Relaxed structures from a DFT study of cleavage through a sheet of Ga on Al sites in the (111) plane of Al (Fm-3m); 3.63 Ga per nm² or 1 per 4 primitive cells of the plane, neutral cell, cut between atomic planes 2.30 Å apart

They can include metastable forms, forms that only their symmetry keeps from distorting, and reference structures, such as a clean host or a free molecule. Many lattices were held, and may come from another functional. Learned potentials proposed many of the starting structures, and made any amorphous part.

A slab (27 Al and 1 Ga atoms), relaxed in r2SCAN with the first 4 atoms held:
28
Lattice="5.6401 0 0 2.82 4.8844 0 0 0 26.3" pbc="T T F"
Al 1.407 0.814 13.158
Al 4.227 0.814 13.158
Al 2.817 3.256 13.158
Al 5.637 3.256 13.158
Al 1.407 0.804 6.203
Al 4.227 0.803 6.203
Al 2.816 3.246 6.203
Al 5.637 3.246 6.203
Al 2.816 1.622 8.534
Al 5.637 1.622 8.534
Al 4.227 4.064 8.534
Al 7.047 4.064 8.532
Al 4.227 2.438 10.839
Al 7.047 2.438 10.838
Al 5.637 4.88 10.838
Al 8.456 4.88 10.838
Al 2.817 1.632 15.477
Al 5.636 1.632 15.477
Al 4.227 4.073 15.477
Al 7.047 4.074 15.479
Al 2.815 0.008 17.786
Al 5.638 0.008 17.786
Al 4.227 2.45 17.78
Al 7.047 2.448 17.786
Al 4.227 0.826 20.111
Al 2.815 3.271 20.111
Al 5.638 3.271 20.111
Ga 1.407 0.829 20.167

A periodic cell of the crystal with a sheet of the guest (Al27Ga), relaxed in r2SCAN with its height free:
{"group": "R-3m", "cell": {"a": 5.64, "c": 48.407}, "sites": [["Al", "6c", 0, 0, 0.1429], ["Al", "6c", 0, 0, 0.2857], ["Al", "6c", 0, 0, 0.4286], ["Al", "9e", 0, 0.5, 0], ["Al", "18h", 0.0001, 0.5, 0.8571], ["Al", "18h", 0.0001, 0.5, 0.4286], ["Al", "18h", 0.0006, 0.5003, 0.2855], ["Ga", "3a", 0, 0, 0]]}
